Relaxed point defects in BeCN2 (I-4m2)

Each is one defect in a periodic cell, named by the atoms that it adds and removes. Nearby atoms may have rearranged, and its site needn't be the most stable one. Unless it was free, the lattice is the bulk crystal's, which may come from another functional.

One interstitial K atom (Be20C20KN40, charge +1), loosely relaxed in r2SCAN:
81
Lattice="2.9701 2.9701 8.5706 7.4253 -4.4552 4.2853 5.9402 8.9103 0" pbc="T T T"
K 4.934 6.391 0.478
N 2.865 1.483 0.925
N 6.278 8.283 1.287
C 5.805 1.411 2.123
C 2.857 1.504 2.148
C 6.03 4.299 2.133
C 8.903 7.422 2.131
C 6.046 7.895 2.386
N 5.869 -1.362 3.335
N 5.768 1.593 3.324
N 8.661 1.587 3.342
N 5.959 4.526 3.327
N 2.857 1.55 3.366
N 8.884 4.512 3.357
N 8.842 7.444 3.354
N 5.86 7.365 3.487
Be 4.39 -1.375 4.221
Be 7.493 -4.08 4.348
Be 7.334 -1.211 4.272
Be 4.311 1.587 4.261
Be 7.163 1.656 4.262
Be 4.52 4.508 4.299
Be 7.398 4.535 4.286
Be 10.32 4.484 4.27
Be 7.334 7.41 4.297
Be 9.625 1.5 4.608
N 4.444 0.11 5.135
N 7.303 8.953 5.138
N 7.327 -2.565 5.218
N 10.277 0.074 5.202
N 7.353 0.252 5.221
N 4.426 3.027 5.187
N 7.299 3.076 5.196
N 10.357 5.979 5.184
N 10.091 2.998 5.255
N 7.399 5.943 5.254
C 7.915 8.583 6.144
C 4.737 0.044 6.314
C 7.341 -2.7 6.429
C 10.415 0.027 6.433
C 7.533 0.132 6.429
C 7.335 2.997 6.416
C 4.425 3.056 6.407
C 10.343 5.964 6.387
C 10.248 2.999 6.483
C 7.327 5.86 6.468
N 8.454 8.048 7.062
N 10.875 8.801 7.513
N 7.674 -0.02 7.627
N 10.509 -0.009 7.638
N 7.381 2.897 7.631
N 4.435 3.106 7.627
N 10.314 5.995 7.633
N 13.293 6.014 7.635
N 10.364 2.964 7.685
N 7.281 5.763 7.689
Be 9.709 7.645 7.982
Be 9.043 -0.084 8.612
Be 6.207 0.01 8.571
Be 8.835 2.825 8.576
Be 5.89 2.969 8.581
Be 11.868 2.96 8.619
Be 8.749 5.648 8.585
Be 5.819 5.926 8.576
Be 11.885 5.946 8.573
Be 14.763 5.93 8.586
N 8.957 1.38 9.479
N 6.014 1.466 9.48
N 11.853 1.487 9.523
N 8.812 4.241 9.482
N 11.798 4.488 9.485
N 9.062 7.065 9.5
N 11.954 7.434 9.487
N 8.937 -1.518 9.587
C 8.893 1.476 10.693
C 11.822 1.55 10.74
C 11.734 4.521 10.698
C 11.899 7.457 10.707
C 14.863 7.38 10.805
N 11.792 1.643 11.957
N 14.848 7.381 12.041

One interstitial K atom (Be20C20KN40, charge -1), loosely relaxed in r2SCAN:
81
Lattice="2.9701 2.9701 8.5706 7.4253 -4.4552 4.2853 5.9402 8.9103 0" pbc="T T T"
N 2.929 1.479 0.907
N 6.073 8.041 1.178
K 4.753 5.927 1.998
C 2.957 1.471 2.13
C 5.943 2.024 2.107
C 6.033 3.588 2.087
C 8.889 7.427 2.129
C 6.086 7.951 2.368
N 5.929 -1.463 3.322
N 5.922 1.431 3.306
N 6.03 4.257 3.265
N 8.949 4.447 3.295
N 2.972 1.464 3.353
N 8.879 1.521 3.352
N 8.903 7.474 3.351
N 5.995 7.603 3.559
Be 4.471 -1.472 4.216
Be 7.401 -1.32 4.217
Be 4.55 1.442 4.176
Be 7.274 1.555 4.224
Be 7.398 4.421 4.174
Be 10.395 4.456 4.223
Be 7.465 -4.214 4.287
Be 10.281 1.447 4.273
Be 1.521 1.523 4.29
Be 4.72 4.295 4.276
Be 7.465 7.455 4.336
N 10.282 -0.077 5.131
N 7.458 5.929 5.125
N 10.398 5.943 5.085
N 7.426 -2.697 5.188
N 4.471 -0.031 5.188
N 7.389 0.103 5.181
N 4.433 2.913 5.203
N 7.449 3.003 5.235
N 10.311 3.007 5.193
N 7.482 8.988 5.321
C 7.41 5.897 6.345
C 10.445 5.921 6.305
C 7.451 -2.772 6.405
C 10.19 -0.132 6.359
C 7.369 0.074 6.398
C 4.446 2.966 6.42
C 10.267 3.077 6.422
C 10.382 8.868 6.399
C 7.418 2.989 6.453
C 7.468 8.921 6.536
N 10.459 5.888 7.523
N 10.242 -0.083 7.569
N 7.357 0.037 7.623
N 4.464 3.035 7.643
N 10.352 3.038 7.64
N 7.385 5.873 7.567
N 13.407 6.004 7.624
N 10.359 8.828 7.631
N 7.394 2.973 7.68
N 7.463 8.792 7.766
Be 8.924 5.736 8.442
Be 8.993 8.253 8.368
Be 8.848 0.015 8.549
Be 5.905 5.896 8.496
Be 11.883 5.96 8.518
Be 11.848 8.912 8.548
Be 5.927 2.971 8.565
Be 11.89 3.048 8.612
Be 8.849 3.036 8.676
N 11.918 1.427 9.373
N 9.024 7.076 9.448
N 11.874 7.434 9.424
N 8.881 -1.459 9.489
N 5.911 1.46 9.478
N 8.902 1.476 9.454
N 8.883 4.467 9.484
N 11.843 4.514 9.484
C 11.871 1.468 10.6
C 11.895 7.431 10.646
C 8.928 -1.464 10.709
C 8.9 1.495 10.674
C 11.847 4.506 10.705
N 11.846 1.528 11.822
N 14.895 7.437 11.933

One interstitial K atom (Be20C20KN40, charge -3), loosely relaxed in r2SCAN:
81
Lattice="2.9701 2.9701 8.5706 7.4253 -4.4552 4.2853 5.9402 8.9103 0" pbc="T T T"
N 2.95 1.494 0.892
N 6.074 7.613 0.96
C 2.977 -1.472 2.136
C 2.956 1.466 2.117
C 5.951 2.109 2.086
C 6.017 3.692 2.113
C 6.03 8.209 2.138
K 4.653 5.97 2.179
N 2.962 1.426 3.336
N 5.923 1.441 3.262
N 5.978 4.262 3.343
N 8.893 4.438 3.297
N 5.934 -1.559 3.356
N 8.874 1.482 3.378
N 8.91 7.458 3.357
N 5.996 7.651 3.377
Be 4.457 -1.494 4.245
Be 4.545 1.418 4.153
Be 7.271 1.447 4.2
Be 7.349 4.418 4.196
Be 10.363 4.456 4.216
Be 7.36 7.47 4.242
Be 10.298 1.492 4.28
Be 4.606 4.298 4.263
Be 7.397 -1.632 4.358
N 7.414 5.931 5.127
N 10.365 5.926 5.1
N 7.423 -3.097 5.16
N 7.371 -0.066 5.176
N 10.261 -0.073 5.177
N 4.477 -0.049 5.197
N 4.393 2.881 5.162
N 7.423 2.929 5.244
N 10.264 3.039 5.22
N 7.477 8.943 5.366
C 7.393 5.952 6.348
C 10.442 5.961 6.322
C 10.216 -0.145 6.401
C 4.466 -0.013 6.415
C 7.397 -0.006 6.393
C 4.476 2.919 6.376
C 10.223 3.144 6.445
C 13.409 5.337 6.375
C 7.42 2.969 6.461
C 7.459 8.93 6.586
N 10.478 5.991 7.536
N 10.309 -0.084 7.617
N 7.422 0.096 7.613
N 4.529 2.967 7.593
N 7.384 5.982 7.573
N 13.411 5.99 7.557
N 10.422 8.944 7.64
N 7.42 3.022 7.689
N 10.324 3.129 7.661
N 7.437 8.913 7.825
Be 12.024 6.028 8.432
Be 5.973 0.047 8.534
Be 3.006 2.966 8.481
Be 5.904 5.903 8.5
Be 14.76 5.941 8.492
Be 8.955 5.956 8.463
Be 8.868 0.037 8.561
Be 5.947 2.987 8.563
Be 12.032 3.16 8.571
Be 8.872 3.131 8.694
Be 9.084 8.925 8.726
N 8.872 -1.453 9.433
N 11.911 1.487 9.398
N 8.897 4.602 9.446
N 11.929 7.491 9.428
N 5.971 1.495 9.485
N 8.932 1.53 9.486
N 11.857 4.563 9.509
N 9.049 7.257 9.505
C 11.863 1.467 10.626
C 11.881 7.456 10.646
C 8.922 1.488 10.711
C 11.848 4.509 10.723
C 14.817 7.413 10.653
N 11.843 1.438 11.853
N 14.823 7.359 11.873

One interstitial K atom (Be20C20KN40, charge -2, atomic moments summing to 0.6 μB), loosely relaxed in r2SCAN:
81
Lattice="2.9701 2.9701 8.5706 7.4253 -4.4552 4.2853 5.9402 8.9103 0" pbc="T T T"
N 2.929 1.471 0.91
N 6.083 8.12 1.219
K 4.84 5.938 1.93
C 2.96 1.468 2.132
C 5.938 2.074 2.115
C 6.016 3.537 2.101
C 8.881 7.415 2.11
C 6.072 7.991 2.404
N 5.938 -1.454 3.314
N 5.925 1.425 3.324
N 5.982 4.269 3.298
N 8.934 4.45 3.285
N 8.895 7.473 3.332
N 2.967 1.462 3.354
N 8.887 1.525 3.355
N 5.974 7.591 3.576
Be 4.469 -1.467 4.196
Be 7.4 -1.277 4.222
Be 4.568 1.44 4.169
Be 7.262 1.572 4.209
Be 4.627 4.296 4.217
Be 7.342 4.429 4.16
Be 10.378 4.46 4.21
Be 7.475 -4.175 4.3
Be 1.523 1.507 4.288
Be 10.291 1.455 4.265
Be 7.458 7.448 4.332
N 7.461 5.942 5.122
N 10.387 5.951 5.056
N 7.414 -2.643 5.204
N 10.294 -0.066 5.17
N 4.459 -0.046 5.17
N 7.402 0.137 5.194
N 4.408 2.895 5.215
N 7.46 3.021 5.231
N 10.319 3.01 5.18
N 7.484 8.98 5.299
C 7.387 5.899 6.341
C 10.449 5.911 6.278
C 7.443 -2.74 6.419
C 10.27 -0.126 6.397
C 7.402 0.087 6.408
C 4.432 2.967 6.427
C 7.415 2.99 6.446
C 10.28 3.057 6.413
C 10.391 8.854 6.381
C 7.457 8.918 6.517
N 10.47 5.854 7.492
N 10.347 -0.083 7.614
N 7.403 0.015 7.632
N 10.357 3.003 7.628
N 7.356 5.861 7.56
N 13.401 5.998 7.633
N 10.377 8.815 7.613
N 7.384 2.953 7.674
N 4.458 3.061 7.652
N 7.456 8.788 7.745
Be 9.016 8.171 8.355
Be 8.919 5.72 8.47
Be 5.913 5.893 8.515
Be 11.859 5.944 8.521
Be 11.86 8.889 8.537
Be 8.885 -0.001 8.554
Be 5.925 2.971 8.556
Be 11.861 3.03 8.623
Be 8.833 3.054 8.703
N 11.881 1.449 9.415
N 8.902 1.453 9.448
N 9.04 7.066 9.418
N 11.882 7.419 9.414
N 8.893 -1.475 9.494
N 5.907 1.442 9.46
N 8.884 4.449 9.48
N 11.823 4.509 9.487
C 11.862 1.493 10.638
C 11.883 7.417 10.637
C 8.938 -1.469 10.715
C 8.907 1.486 10.667
C 11.834 4.512 10.708
N 11.852 1.555 11.862
N 14.901 7.449 11.939

One interstitial K atom (Be20C20KN40, atomic moments summing to 0.6 μB), loosely relaxed in r2SCAN:
81
Lattice="2.9701 2.9701 8.5706 7.4253 -4.4552 4.2853 5.9402 8.9103 0" pbc="T T T"
K 4.964 6.353 0.721
N 2.875 1.509 0.916
N 6.326 8.327 1.303
C 5.807 1.373 2.133
C 2.858 1.512 2.139
C 8.914 7.417 2.14
C 6.029 4.245 2.162
C 6.085 7.948 2.404
N 5.868 -1.383 3.331
N 5.771 1.584 3.334
N 8.861 4.532 3.325
N 2.848 1.532 3.358
N 8.681 1.616 3.358
N 5.951 4.524 3.35
N 8.851 7.421 3.361
N 5.869 7.388 3.486
Be 10.331 4.498 4.237
Be 7.508 -4.077 4.339
Be 7.335 -1.206 4.26
Be 4.306 1.552 4.26
Be 7.18 1.661 4.259
Be 4.505 4.499 4.293
Be 7.406 4.55 4.289
Be 7.343 7.416 4.313
Be 10.337 7.439 4.286
Be 9.675 1.607 4.622
N 4.421 0.072 5.136
N 7.305 8.952 5.136
N 7.34 -2.55 5.208
N 10.269 0.122 5.198
N 7.336 0.252 5.211
N 4.414 3.006 5.187
N 7.31 3.083 5.197
N 10.134 3.099 5.214
N 10.367 5.917 5.193
N 7.398 5.96 5.264
C 7.863 8.628 6.189
C 4.706 0.024 6.319
C 7.321 -2.688 6.419
C 7.513 0.132 6.418
C 10.398 0.052 6.428
C 4.438 3.049 6.406
C 7.351 2.995 6.417
C 10.337 5.606 6.396
C 10.288 3.357 6.45
C 7.343 5.87 6.479
N 8.352 8.146 7.165
N 10.838 8.803 7.519
N 7.65 -0.019 7.617
N 10.492 -0.02 7.632
N 7.395 2.886 7.63
N 10.364 2.961 7.638
N 4.465 3.117 7.625
N 10.264 6.007 7.643
N 13.257 6.007 7.622
N 7.306 5.76 7.699
Be 9.678 7.59 7.927
Be 8.894 2.799 8.538
Be 11.8 5.947 8.538
Be 9.024 -0.096 8.599
Be 6.179 0.007 8.563
Be 5.916 2.977 8.583
Be 11.826 2.979 8.578
Be 8.83 5.597 8.571
Be 14.737 5.922 8.574
Be 5.836 5.958 8.567
N 8.964 1.353 9.474
N 6.021 1.473 9.486
N 11.838 1.489 9.504
N 8.814 4.186 9.498
N 11.795 4.491 9.497
N 9.064 6.997 9.538
N 11.942 7.438 9.458
N 8.918 -1.535 9.551
C 8.892 1.453 10.689
C 11.826 1.562 10.721
C 11.745 4.536 10.709
C 11.877 7.468 10.678
C 14.888 7.367 10.771
N 11.806 1.663 11.939
N 14.9 7.379 12.003

One interstitial Li atom (Be20C20LiN40, charge -1), loosely relaxed in r2SCAN:
81
Lattice="2.9701 2.9701 8.5706 7.4253 -4.4552 4.2853 5.9402 8.9103 0" pbc="T T T"
N 3.004 1.464 0.897
N 6.048 7.574 0.9
C 2.988 -1.484 2.148
C 2.966 1.467 2.12
C 5.935 1.48 2.142
C 5.983 8.098 2.123
C 5.936 4.463 2.166
N 2.947 1.46 3.34
N 5.957 7.449 3.285
N 5.942 -1.516 3.412
N 5.914 1.445 3.364
N 8.859 1.441 3.382
N 5.901 4.43 3.383
N 8.821 4.464 3.352
N 8.913 7.433 3.37
Be 7.324 7.419 4.21
Be 7.386 1.425 4.297
Be 10.29 1.39 4.277
Be 4.407 1.472 4.261
Be 7.361 4.447 4.288
Be 4.437 4.493 4.278
Be 10.245 4.568 4.262
Be 10.377 7.443 4.302
Be 7.432 -1.636 4.431
Li 11.883 3.033 4.397
N 4.413 2.97 5.122
N 7.463 -3.126 5.204
N 7.408 -0.057 5.229
N 4.44 0.014 5.222
N 10.368 -0.045 5.211
N 7.376 2.938 5.214
N 10.27 2.981 5.211
N 7.385 5.921 5.206
N 10.342 5.965 5.215
N 7.445 8.897 5.269
C 4.515 2.971 6.339
C 4.467 0.014 6.445
C 7.43 -0.025 6.45
C 10.378 -0.008 6.433
C 7.442 2.955 6.435
C 10.364 2.982 6.444
C 13.383 5.266 6.405
C 7.417 5.939 6.427
C 10.383 5.959 6.44
C 7.429 8.905 6.481
N 4.585 2.978 7.555
N 13.365 5.902 7.588
N 7.449 0.046 7.669
N 10.385 0.047 7.651
N 7.494 2.973 7.657
N 10.424 2.981 7.654
N 7.438 5.958 7.653
N 10.405 5.952 7.658
N 7.411 8.903 7.723
N 10.442 8.926 7.667
Be 3.142 3.024 8.486
Be 12.029 2.987 8.517
Be 12.005 5.926 8.487
Be 14.733 5.925 8.469
Be 5.989 0.005 8.577
Be 8.909 0.029 8.573
Be 5.997 2.958 8.563
Be 8.95 2.976 8.601
Be 5.935 5.904 8.561
Be 8.93 5.97 8.574
Be 9.072 8.975 8.724
N 8.901 -1.48 9.44
N 5.982 1.484 9.495
N 8.945 1.501 9.534
N 11.901 1.494 9.503
N 8.922 4.475 9.49
N 11.864 4.454 9.507
N 8.951 7.445 9.514
N 11.915 7.422 9.481
C 11.878 1.476 10.728
C 11.844 4.435 10.719
C 11.843 7.425 10.696
C 14.783 7.436 10.654
C 8.931 1.483 10.762
N 14.752 7.468 11.882
N 11.87 1.444 11.951

One interstitial Li atom (Be20C20LiN40, charge -3), loosely relaxed in r2SCAN:
81
Lattice="2.9701 2.9701 8.5706 7.4253 -4.4552 4.2853 5.9402 8.9103 0" pbc="T T T"
N 2.966 1.499 0.877
N 6.136 7.478 0.999
C 2.99 1.486 2.099
C 5.932 1.461 2.142
C 5.937 4.453 2.141
C 2.989 -1.474 2.168
C 6.035 7.467 2.218
N 2.994 1.457 3.315
N 8.823 1.478 3.283
N 5.941 -1.453 3.4
N 5.919 1.5 3.367
N 5.934 4.509 3.36
N 8.873 4.471 3.38
N 5.961 7.448 3.439
N 8.91 7.445 3.39
Be 10.385 1.401 4.15
Be 4.327 4.484 4.215
Be 7.424 -1.417 4.281
Be 4.418 1.497 4.259
Be 7.418 1.518 4.281
Be 10.383 4.369 4.317
Be 7.394 4.524 4.308
Be 10.408 7.401 4.284
Be 7.403 7.573 4.442
Li 11.923 2.889 4.573
N 7.437 -2.919 5.144
N 4.451 0.001 5.2
N 7.406 0.057 5.238
N 10.373 0.122 5.222
N 10.263 2.785 5.207
N 4.437 2.965 5.168
N 7.382 3.016 5.194
N 10.389 5.915 5.217
N 7.415 9.065 5.21
N 7.432 5.99 5.261
C 7.396 -2.939 6.364
C 4.492 -0.013 6.419
C 10.369 0.636 6.427
C 10.347 2.26 6.415
C 4.469 2.981 6.386
C 7.424 2.987 6.418
C 10.372 5.919 6.438
C 7.45 9.58 6.405
C 7.443 0.016 6.465
C 7.415 5.969 6.486
N 10.389 0.003 7.618
N 7.447 2.944 7.638
N 10.409 2.911 7.589
N 4.495 2.996 7.611
N 13.314 5.964 7.583
N 7.502 8.921 7.6
N 10.466 8.872 7.643
N 7.456 -0.037 7.683
N 7.407 5.937 7.705
N 10.366 5.952 7.659
Be 8.912 8.708 8.403
Be 8.904 -2.956 8.5
Be 9.04 2.894 8.501
Be 11.78 2.951 8.494
Be 11.873 5.936 8.542
Be 9.059 -0.148 8.63
Be 5.996 -0.008 8.595
Be 5.963 2.985 8.558
Be 8.895 5.887 8.578
Be 5.916 6.086 8.696
N 11.845 4.462 9.414
N 8.935 -1.632 9.532
N 8.903 1.44 9.527
N 5.979 1.49 9.512
N 11.904 1.478 9.531
N 8.924 4.401 9.493
N 8.917 7.365 9.489
N 11.885 7.414 9.506
C 11.813 4.456 10.634
C 8.905 1.465 10.74
C 11.893 1.511 10.748
C 14.848 6.731 10.712
C 11.87 7.427 10.73
N 11.875 1.561 11.976
N 14.847 7.321 11.96
Be 10.373 -1.374 12.728

One interstitial Li atom (Be20C20LiN40, charge -2, atomic moments summing to 0.6 μB), loosely relaxed in r2SCAN:
81
Lattice="2.9701 2.9701 8.5706 7.4253 -4.4552 4.2853 5.9402 8.9103 0" pbc="T T T"
Be 5.93 8.767 0.091
Li 4.412 6.014 0.681
N 2.981 1.528 0.908
N 5.933 7.367 0.925
C 2.99 -1.481 2.117
C 2.93 1.505 2.13
C 5.863 1.483 2.103
C 5.232 7.39 2.141
C 5.98 4.467 2.163
N 2.89 1.493 3.349
N 5.781 1.456 3.33
N 8.859 7.377 3.332
N 5.888 -1.503 3.367
N 8.659 1.476 3.448
N 5.965 4.433 3.385
N 8.899 4.404 3.388
N 5.796 7.399 3.352
Be 7.228 7.449 4.114
Be 7.348 -1.524 4.313
Be 4.343 1.459 4.278
Be 7.182 1.47 4.294
Be 4.522 4.449 4.34
Be 7.426 4.45 4.306
Be 10.316 7.37 4.275
Be 10.4 4.311 4.369
Be 9.716 1.647 4.675
N 7.33 8.892 5.077
N 7.389 -3.007 5.205
N 4.382 -0.041 5.19
N 7.289 -0.017 5.244
N 4.434 2.921 5.217
N 7.312 2.942 5.21
N 10.402 2.916 5.242
N 7.4 5.919 5.223
N 10.363 5.906 5.216
N 10.283 0.091 5.255
C 7.69 8.865 6.263
C 4.609 -0.008 6.391
C 4.464 2.941 6.444
C 7.425 2.972 6.429
C 10.376 5.928 6.437
C 13.308 5.921 6.426
C 7.387 5.963 6.44
C 7.474 -0.003 6.453
C 10.42 0.048 6.484
C 11.142 2.948 6.456
N 8.016 8.83 7.413
N 7.505 3.002 7.645
N 13.299 5.979 7.646
N 10.735 8.957 7.595
N 7.614 0.01 7.664
N 10.499 -0.024 7.692
N 4.498 2.969 7.663
N 10.572 2.967 7.672
N 7.374 6.008 7.672
N 10.38 5.975 7.662
Be 9.131 2.978 8.415
Be 9.284 9.069 8.535
Be 6.141 0.035 8.594
Be 9.023 -0.022 8.623
Be 6.001 2.998 8.571
Be 11.913 2.973 8.635
Be 14.764 5.917 8.568
Be 5.9 6.005 8.589
Be 8.9 5.985 8.554
Be 11.864 5.956 8.59
N 8.932 -1.511 9.492
N 6.071 1.529 9.468
N 9.01 1.481 9.494
N 8.931 4.477 9.461
N 8.969 7.448 9.508
N 11.943 7.473 9.515
N 11.924 1.407 9.601
N 11.888 4.537 9.596
C 8.925 1.477 10.712
C 11.901 7.435 10.739
C 14.852 7.403 10.724
C 11.868 1.447 10.813
C 11.776 4.509 10.803
N 14.839 7.419 11.938
N 11.824 1.526 12.037

One interstitial Li atom (Be20C20LiN40, atomic moments summing to 0.6 μB), loosely relaxed in r2SCAN:
81
Lattice="2.9701 2.9701 8.5706 7.4253 -4.4552 4.2853 5.9402 8.9103 0" pbc="T T T"
N 3 1.46 0.909
N 6.045 7.495 0.894
C 2.985 -1.487 2.139
C 2.964 1.469 2.131
C 5.931 1.48 2.134
C 5.978 7.788 2.139
C 5.936 4.455 2.161
N 5.956 7.383 3.338
N 5.942 -1.489 3.384
N 2.944 1.477 3.353
N 5.909 1.475 3.356
N 8.857 1.452 3.356
N 5.908 4.456 3.379
N 8.843 4.473 3.357
N 8.911 7.43 3.363
Be 4.445 -1.461 4.286
Be 7.431 -1.526 4.341
Be 10.274 1.378 4.28
Be 4.42 1.488 4.263
Be 7.378 1.461 4.285
Be 4.438 4.476 4.286
Be 7.375 4.452 4.291
Be 10.26 4.569 4.276
Be 7.389 7.401 4.252
Li 11.884 2.997 4.36
N 7.46 -3.011 5.201
N 4.441 0.017 5.203
N 7.405 -0.015 5.214
N 10.365 -0.043 5.213
N 4.426 2.97 5.159
N 7.385 2.953 5.201
N 10.282 2.966 5.197
N 7.407 5.924 5.212
N 10.354 5.973 5.214
N 7.43 8.898 5.238
C 4.472 0.007 6.424
C 7.431 -0.014 6.436
C 10.38 -0.016 6.436
C 4.494 2.976 6.378
C 7.434 2.957 6.423
C 10.37 2.968 6.431
C 13.377 5.645 6.428
C 7.423 5.93 6.434
C 10.388 5.957 6.438
C 7.423 8.892 6.452
N 4.544 2.988 7.598
N 7.476 2.963 7.645
N 10.422 2.969 7.642
N 13.366 5.962 7.649
N 10.444 8.903 7.647
N 7.452 0.005 7.658
N 10.389 0.02 7.655
N 7.435 5.94 7.658
N 10.406 5.942 7.658
N 7.414 8.871 7.689
Be 11.93 5.936 8.539
Be 14.806 5.935 8.529
Be 5.984 -0.001 8.568
Be 8.914 0.015 8.573
Be 3.125 3.047 8.552
Be 5.991 2.957 8.561
Be 8.931 2.966 8.586
Be 11.956 2.964 8.551
Be 5.94 5.904 8.568
Be 8.922 5.939 8.575
Be 9.056 8.88 8.642
N 8.913 -1.485 9.483
N 5.978 1.476 9.487
N 8.93 1.49 9.507
N 11.882 1.489 9.498
N 8.925 4.453 9.482
N 11.879 4.451 9.483
N 8.944 7.415 9.508
N 11.896 7.422 9.485
C 8.922 1.489 10.733
C 11.88 1.481 10.722
C 11.85 4.44 10.7
C 11.85 7.43 10.703
C 14.817 7.443 10.697
N 11.882 1.468 11.945
N 14.799 7.483 11.927

One interstitial Li atom (Be39C39LiN78, charge +1), relaxed in r2SCAN:
157
Lattice="-10.3954 4.4552 -4.2853 -8.9103 0 8.5706 0 8.9103 8.5706" pbc="T T T"
C -7.409 2.97 -2.154
C -10.384 5.963 -2.127
N -7.419 2.971 -0.93
N -10.396 5.94 -0.907
Be -8.882 2.976 0.009
Be -5.937 2.976 -0.003
Be -11.879 5.933 0.016
Be -8.899 5.941 0.008
N -2.999 1.529 0.933
N -14.854 4.45 0.91
N -11.879 4.445 0.916
N -8.905 4.454 0.917
N -5.941 4.455 0.916
N -11.882 7.416 0.929
N -8.909 7.426 0.92
C -5.945 1.487 2.138
C -14.837 4.449 2.134
C -11.873 4.443 2.141
C -8.907 4.452 2.141
C -5.94 4.453 2.14
C -8.912 7.42 2.144
C -2.978 1.506 2.158
C -2.97 4.466 2.15
C -11.881 7.408 2.153
N -5.938 1.487 3.361
N -2.965 1.483 3.378
N -14.824 4.449 3.357
N -11.868 4.443 3.363
N -8.908 4.45 3.364
N -2.968 4.449 3.374
N -17.777 4.484 3.351
N -5.94 4.451 3.363
N -14.85 7.41 3.366
N -11.881 7.401 3.376
N -8.913 7.412 3.367
N -5.94 7.423 3.363
N -11.88 10.308 3.383
N -8.868 10.366 3.351
Be -7.421 1.497 4.277
Be -4.464 1.487 4.29
Be -13.35 4.439 4.286
Be -10.387 4.445 4.288
Be -4.462 4.445 4.278
Be -1.488 4.427 4.279
Be -16.292 4.461 4.283
Be -7.423 4.455 4.282
Be -13.373 7.379 4.288
Be -10.39 7.381 4.289
Be -7.423 7.419 4.281
Be -4.459 7.42 4.27
Be -10.273 10.27 4.285
Be -7.383 10.389 4.28
N -13.354 2.957 5.202
N -10.389 2.964 5.212
N -7.422 2.971 5.203
N -4.46 2.968 5.204
N -16.323 5.939 5.202
N -13.362 5.913 5.208
N -10.394 5.917 5.212
N -7.426 5.939 5.202
N -4.46 5.939 5.193
N -1.488 5.932 5.221
N -13.399 8.865 5.217
N -10.369 8.867 5.22
N -7.412 8.909 5.2
N -4.451 8.903 5.192
N -10.309 11.881 5.189
C -13.357 2.969 6.425
C -10.392 2.979 6.435
C -7.425 2.977 6.426
C -4.457 2.962 6.427
C -16.33 5.94 6.426
C -13.366 5.928 6.431
C -10.403 5.933 6.435
C -7.443 5.943 6.424
C -4.481 5.928 6.412
C -1.487 5.904 6.434
C -16.346 8.909 6.425
C -13.381 8.887 6.442
C -10.395 8.89 6.445
C -7.435 8.911 6.422
C -4.476 8.917 6.411
C -13.401 11.88 6.422
C -10.36 11.882 6.424
N -13.361 2.983 7.648
N -16.337 5.941 7.649
N -7.456 5.947 7.648
N -4.502 5.91 7.638
N -16.34 8.906 7.648
N -7.454 8.913 7.645
N -4.499 8.938 7.636
N -13.37 11.88 7.635
N -10.389 11.881 7.637
N -10.395 2.994 7.659
N -7.427 2.983 7.65
N -13.37 5.947 7.654
N -10.411 5.955 7.657
N -13.37 8.91 7.662
N -10.411 8.915 7.664
N -1.485 8.997 7.668
Be -8.786 0.125 8.571
Be -11.886 3.015 8.572
Be -8.905 3.016 8.572
Be -5.942 2.97 8.568
Be -3.098 5.815 8.571
Be -14.854 5.94 8.571
Be -5.989 5.935 8.565
Be -11.892 5.956 8.573
Be -8.929 5.957 8.571
Li -1.486 7.424 8.571
Be -17.82 8.901 8.564
Be -14.865 8.904 8.574
Be -11.892 8.916 8.584
Be -8.92 8.918 8.577
Be -5.985 8.918 8.566
Be -3.096 9.035 8.57
Be -14.879 11.88 8.575
Be -11.88 11.881 8.586
N -8.881 1.531 9.504
N -11.885 4.48 9.499
N -8.917 4.482 9.498
N -5.957 4.457 9.487
N -14.858 7.425 9.487
N -11.89 7.437 9.498
N -8.922 7.439 9.496
N -5.966 7.427 9.478
N -3.06 7.424 9.473
N -17.822 10.399 9.477
N -14.857 10.398 9.479
N -11.885 10.406 9.488
N -8.912 10.405 9.489
N -5.953 10.397 9.485
C -8.917 4.468 10.72
C -14.854 7.424 10.71
C -11.881 7.43 10.72
C -8.924 7.432 10.717
C -5.958 7.426 10.701
C -17.8 10.387 10.697
C -14.839 10.396 10.703
C -11.873 10.4 10.712
C -8.911 10.401 10.712
N -8.916 4.451 11.944
N -11.875 7.422 11.944
N -8.923 7.424 11.942
N -5.95 7.425 11.925
N -14.825 10.393 11.925
N -11.865 10.391 11.935
N -8.909 10.396 11.936
Be -10.399 7.422 12.842
Be -7.432 7.426 12.84
Be -13.352 10.395 12.848
Be -10.386 10.415 12.847
N -10.393 8.912 13.791
N -7.424 8.91 13.762
N -16.311 11.879 13.763
C -10.394 8.943 15.004
C -7.403 8.921 14.981
